Relaxed structures: Im-3m Nb(100) on P4/nmm BaHCl(001)

9 cells of Nb(100) on 5 of BaHCl(001), with [010] along [120]; the film is strained by −1.1% and −1.1% in the plane and +1.6% along its normal. The learned potential PET-MAD placed the film on the substrate, for up to three pairs of terminations. DFT then relaxed up to 6 Å on each side of the interface, with the rest of the substrate held and the rest of the film rigid, and the same atoms of each slab alone.

The interface (Ba30Cl30H30Nb63), relaxed in r2SCAN+rVV10:
153
Lattice="4.369 8.7381 0 -8.7381 4.369 0 0 0 44.8" pbc="T T F"
Cl -6.553 4.371 6.665
Cl -2.184 4.371 6.665
Cl 2.185 4.371 6.665
Cl -2.184 8.74 6.665
Cl 2.185 8.74 6.665
Ba -4.367 2.184 7.703
Ba 0.002 2.184 7.703
Ba -4.367 6.553 7.703
Ba 0.003 6.553 7.703
Ba -4.367 10.922 7.703
H -2.189 2.182 9.197
H -4.37 4.366 9.197
H -0.001 4.366 9.197
H -6.558 6.551 9.197
H -2.189 6.552 9.197
H 2.18 6.552 9.197
H -4.37 8.735 9.197
H -0.001 8.735 9.197
H 4.368 8.735 9.197
H -2.189 10.921 9.197
Ba -6.557 4.371 10.684
Ba -2.188 4.371 10.684
Ba 2.181 4.371 10.684
Ba -2.188 8.74 10.684
Ba 2.181 8.74 10.684
Cl -4.369 2.184 11.677
Cl 0 2.185 11.677
Cl -4.369 6.554 11.677
Cl 0 6.554 11.677
Cl -4.369 10.923 11.677
Cl -6.554 4.369 13.879
Cl -2.184 4.369 13.879
Cl 2.184 4.369 13.879
Cl -2.185 8.738 13.879
Cl 2.184 8.738 13.879
Ba -4.369 2.184 14.875
Ba 0 2.185 14.875
Ba -4.369 6.554 14.875
Ba 0 6.554 14.875
Ba -4.369 10.923 14.875
H 0 0 16.372
H -2.184 2.184 16.372
H -4.369 4.369 16.372
H 0 4.369 16.372
H -6.554 6.554 16.372
H -2.184 6.554 16.372
H 2.184 6.554 16.372
H -4.369 8.738 16.372
H 0 8.738 16.372
H -2.185 10.923 16.372
Ba -6.554 4.369 17.869
Ba -2.184 4.369 17.869
Ba 2.184 4.369 17.869
Ba -2.185 8.738 17.869
Ba 2.184 8.738 17.869
Cl -4.369 2.184 18.864
Cl 0 2.185 18.864
Cl -4.369 6.554 18.864
Cl 0 6.554 18.864
Cl -4.369 10.923 18.864
Cl -6.554 4.369 21.067
Cl -2.184 4.369 21.067
Cl 2.184 4.369 21.067
Cl -2.185 8.738 21.067
Cl 2.184 8.738 21.067
Ba -4.358 2.191 22.049
Ba -4.371 6.55 22.048
Ba 0.002 2.186 22.083
Ba 0.01 6.547 22.052
Ba -4.374 10.932 22.051
H -2.2 2.195 23.54
H 0.017 4.387 23.539
H -6.528 6.547 23.538
H 4.359 8.723 23.537
H -4.363 4.372 23.569
H -2.189 6.538 23.555
H 2.19 6.555 23.577
H -4.382 8.749 23.555
H 0.022 8.73 23.555
H -2.171 10.943 23.552
Ba -6.556 4.36 25.034
Ba -2.166 4.388 25.047
Ba -2.179 8.743 24.954
Ba -6.528 8.724 25.052
Ba 2.17 8.755 25.053
Cl 0.007 2.187 25.824
Cl -4.199 2.188 26.084
Cl 0.011 6.379 26.077
Cl -4.524 6.561 26.093
Cl -4.356 11.109 26.083
Nb -1.321 6.885 28.334
Nb -3.959 7.916 28.346
Nb -0.368 9.585 28.346
Nb -3.01 10.618 28.339
Nb 0.019 2.196 28.468
Nb -3.134 3.418 28.482
Nb -5.571 5.354 28.481
Nb 1.229 5.35 28.485
Nb 3.175 7.791 28.489
Nb -2.178 1.426 29.938
Nb -0.752 4.395 29.946
Nb -6.512 7.346 29.937
Nb -5.135 2.942 30.017
Nb -7.939 4.374 29.952
Nb -3.557 5.83 30.017
Nb 0.763 7.362 30.012
Nb -5.083 10.145 30.014
Nb -2.159 8.755 30.227
Nb 0.028 2.202 31.64
Nb -2.865 3.645 31.66
Nb -5.817 5.13 31.661
Nb 1.478 5.091 31.657
Nb -1.436 6.536 31.704
Nb -4.367 8.041 31.7
Nb 2.949 8.05 31.659
Nb 0.056 9.47 31.701
Nb -2.876 10.974 31.706
Nb -2.151 1.475 33.346
Nb -5.064 2.931 33.346
Nb -7.976 4.388 33.346
Nb -0.695 4.388 33.346
Nb -3.607 5.844 33.346
Nb -6.52 7.3 33.346
Nb 0.762 7.3 33.346
Nb -2.151 8.757 33.346
Nb -5.064 10.213 33.346
Nb 0.034 2.203 35.028
Nb -2.879 3.659 35.028
Nb -5.792 5.116 35.028
Nb 1.49 5.116 35.028
Nb -1.422 6.572 35.028
Nb -4.335 8.028 35.028
Nb 2.947 8.028 35.028
Nb 0.034 9.485 35.028
Nb -2.879 10.941 35.028
Nb -2.153 1.472 36.702
Nb -5.066 2.928 36.702
Nb -7.978 4.384 36.702
Nb -0.696 4.384 36.702
Nb -3.609 5.841 36.702
Nb -6.522 7.297 36.702
Nb 0.76 7.297 36.702
Nb -2.153 8.753 36.702
Nb -5.066 10.21 36.702
Nb 0.03 2.194 38.203
Nb -2.882 3.651 38.203
Nb -5.795 5.107 38.203
Nb 1.487 5.107 38.203
Nb -1.426 6.563 38.203
Nb -4.339 8.02 38.203
Nb 2.943 8.02 38.203
Nb 0.03 9.476 38.203
Nb -2.882 10.932 38.203

The strained slab of Im-3m Nb(100) alone (Nb63), relaxed in r2SCAN+rVV10:
63
Lattice="4.369 8.7381 0 -8.7381 4.369 0 0 0 23.04" pbc="T T F"
Nb 0.049 2.191 6.66
Nb -2.865 3.642 6.661
Nb -5.781 5.104 6.661
Nb 1.5 5.102 6.661
Nb -1.414 6.556 6.663
Nb -4.328 8.016 6.662
Nb 2.953 8.022 6.662
Nb 0.038 9.474 6.663
Nb -2.875 10.933 6.662
Nb -2.14 1.476 8.165
Nb -5.052 2.931 8.163
Nb -7.965 4.389 8.165
Nb -0.681 4.387 8.165
Nb -3.594 5.843 8.163
Nb -6.506 7.301 8.166
Nb 0.772 7.302 8.163
Nb -2.141 8.758 8.163
Nb -5.053 10.215 8.164
Nb 0.049 2.209 9.823
Nb -2.865 3.664 9.821
Nb -5.776 5.121 9.821
Nb 1.504 5.123 9.822
Nb -1.41 6.578 9.821
Nb -4.321 8.035 9.822
Nb 2.958 8.037 9.822
Nb 0.045 9.491 9.822
Nb -2.867 10.948 9.821
Nb -2.134 1.488 11.518
Nb -5.047 2.944 11.518
Nb -7.959 4.4 11.518
Nb -0.678 4.4 11.518
Nb -3.59 5.857 11.518
Nb -6.503 7.313 11.518
Nb 0.779 7.313 11.518
Nb -2.134 8.77 11.518
Nb -5.047 10.226 11.518
Nb 0.051 2.216 13.2
Nb -2.862 3.672 13.2
Nb -5.774 5.128 13.2
Nb 1.507 5.128 13.2
Nb -1.405 6.585 13.2
Nb -4.318 8.041 13.2
Nb 2.964 8.041 13.2
Nb 0.051 9.498 13.2
Nb -2.862 10.954 13.2
Nb -2.136 1.484 14.874
Nb -5.048 2.941 14.874
Nb -7.961 4.397 14.874
Nb -0.679 4.397 14.874
Nb -3.592 5.853 14.874
Nb -6.505 7.31 14.874
Nb 0.777 7.31 14.874
Nb -2.136 8.766 14.874
Nb -5.048 10.222 14.874
Nb 0.047 2.207 16.375
Nb -2.865 3.663 16.375
Nb -5.778 5.12 16.375
Nb 1.504 5.12 16.375
Nb -1.409 6.576 16.375
Nb -4.322 8.033 16.375
Nb 2.96 8.033 16.375
Nb 0.047 9.489 16.375
Nb -2.865 10.945 16.375
